Relaxed structures: MnCo3Ga2

One point defect at a time was put into MnCo3Ga2: Co vacancy (next to 5 Ga and 3 Mn); Co-on-Ga antisite (site 1 of 3). The perfect cell has 36 atoms. Its lattice was held, and the atoms relaxed.

MnCo3Ga2 (P-3m1), spin-polarized, relaxed in r2SCAN+rVV10:
{"group": "P-3m1", "cell": {"a": 4.013, "c": 9.857}, "sites": [["Co", "2c", 0, 0, 0.2541], ["Co", "2d", "1/3", "2/3", 0.4197], ["Co", "2d", "1/3", "2/3", 0.9169], ["Ga", "1a", 0, 0, 0], ["Ga", "1b", 0, 0, 0.5], ["Ga", "2d", "1/3", "2/3", 0.6735], ["Mn", "2d", "1/3", "2/3", 0.165]]}

A neutral Co vacancy (next to 5 Ga and 3 Mn) in MnCo3Ga2 (P-3m1), 36-atom cell, spin-polarized, relaxed in r2SCAN:
{"group": "P31m", "cell": {"a": 6.975, "c": 9.893}, "sites": [["Co", "1a", 0, 0, 0.744], ["Co", "2b", "1/3", "2/3", 0.2578], ["Co", "2b", "1/3", "2/3", 0.7465], ["Co", "3c", 0, 0.3317, 0.9186], ["Co", "3c", 0, 0.3383, 0.4227], ["Co", "3c", 0, 0.665, 0.081], ["Co", "3c", 0, 0.6714, 0.578], ["Ga", "1a", 0, 0, 0.4909], ["Ga", "1a", 0, 0, 0.9999], ["Ga", "2b", "1/3", "2/3", 0.5018], ["Ga", "2b", "1/3", "2/3", 0.9998], ["Ga", "3c", 0, 0.3342, 0.6745], ["Ga", "3c", 0, 0.6781, 0.3248], ["Mn", "3c", 0, 0.3341, 0.1678], ["Mn", "3c", 0, 0.6672, 0.8335]]}

A neutral Co vacancy (next to 5 Ga and 3 Mn) in MnCo3Ga2 (P-3m1), 36-atom cell, spin-polarized, relaxed in PBEsol:
{"group": "P31m", "cell": {"a": 6.92, "c": 9.807}, "sites": [["Co", "1a", 0, 0, 0.7524], ["Co", "2b", "1/3", "2/3", 0.2517], ["Co", "2b", "1/3", "2/3", 0.7482], ["Co", "3c", 0, 0.3294, 0.9187], ["Co", "3c", 0, 0.3412, 0.4189], ["Co", "3c", 0, 0.6573, 0.0807], ["Co", "3c", 0, 0.6713, 0.5812], ["Ga", "1a", 0, 0, 0.0143], ["Ga", "1a", 0, 0, 0.4917], ["Ga", "2b", "1/3", "2/3", 0.4998], ["Ga", "2b", "1/3", "2/3", 0.9989], ["Ga", "3c", 0, 0.3334, 0.6738], ["Ga", "3c", 0, 0.6835, 0.3225], ["Mn", "3c", 0, 0.3235, 0.1686], ["Mn", "3c", 0, 0.6659, 0.8336]]}

A neutral Co-on-Ga antisite (site 1 of 3) in MnCo3Ga2 (P-3m1), 36-atom cell, spin-polarized, relaxed in r2SCAN:
{"group": "P-31m", "cell": {"a": 6.975, "c": 9.893}, "sites": [["Co", "1a", 0, 0, 0], ["Co", "2e", 0, 0, 0.2466], ["Co", "4h", "1/3", "2/3", 0.2545], ["Co", "6k", 0, 0.3249, 0.919], ["Co", "6k", 0, 0.3327, 0.4205], ["Ga", "1b", 0, 0, 0.5], ["Ga", "2c", "1/3", "2/3", 0], ["Ga", "2d", "1/3", "2/3", 0.5], ["Ga", "6k", 0, 0.333, 0.6737], ["Mn", "6k", 0, 0.3372, 0.1663]]}

A neutral Co-on-Ga antisite (site 1 of 3) in MnCo3Ga2 (P-3m1), 36-atom cell, spin-polarized, relaxed in PBEsol:
{"group": "P-31m", "cell": {"a": 6.92, "c": 9.807}, "sites": [["Co", "1a", 0, 0, 0], ["Co", "2e", 0, 0, 0.2447], ["Co", "4h", "1/3", "2/3", 0.2508], ["Co", "6k", 0, 0.3255, 0.9198], ["Co", "6k", 0, 0.3329, 0.4177], ["Ga", "1b", 0, 0, 0.5], ["Ga", "2c", "1/3", "2/3", 0], ["Ga", "2d", "1/3", "2/3", 0.5], ["Ga", "6k", 0, 0.3329, 0.6736], ["Mn", "6k", 0, 0.3357, 0.1667]]}

A neutral Co-on-Ga antisite (site 1 of 3) in MnCo3Ga2 (P-3m1), 36-atom cell, spin-polarized, relaxed in r2SCAN+rVV10:
{"group": "P-31m", "cell": {"a": 6.951, "c": 9.857}, "sites": [["Co", "1a", 0, 0, 0], ["Co", "2e", 0, 0, 0.2465], ["Co", "4h", "1/3", "2/3", 0.2542], ["Co", "6k", 0, 0.325, 0.919], ["Co", "6k", 0, 0.3327, 0.4203], ["Ga", "1b", 0, 0, 0.5], ["Ga", "2c", "1/3", "2/3", 0], ["Ga", "2d", "1/3", "2/3", 0.5], ["Ga", "6k", 0, 0.3329, 0.6735], ["Mn", "6k", 0, 0.3372, 0.1663]]}
